Relaxed structures from a DFT study of gaseous MoOCl4; name: tetrachlorooxomolybdenum

They can include metastable forms and fragments. An ion may have rearranged or come apart. Learned potentials proposed many of the starting structures.

The cation of MoOCl4 (4 Cl, 1 Mo and 1 O atoms, charge +1, doublet), relaxed in ωB97X-D3(BJ):
6
pbc="F F F"
Mo 0.083 0.066 0.248
O -0.635 -0.656 1.504
Cl -1.628 0.244 -1.384
Cl 0.065 -1.573 -1.464
Cl 2.221 -0.291 0.493
Cl -0.105 2.21 0.603

The anion of MoOCl4 (4 Cl, 1 Mo and 1 O atoms, charge -1, doublet), relaxed in ωB97X-D3(BJ):
6
pbc="F F F"
Mo -0.061 -0.064 0.12
O -0.732 -0.761 1.44
Cl -1.856 0.511 -1.278
Cl 0.33 -1.821 -1.386
Cl 2.255 -0.093 0.492
Cl 0.063 2.228 0.612
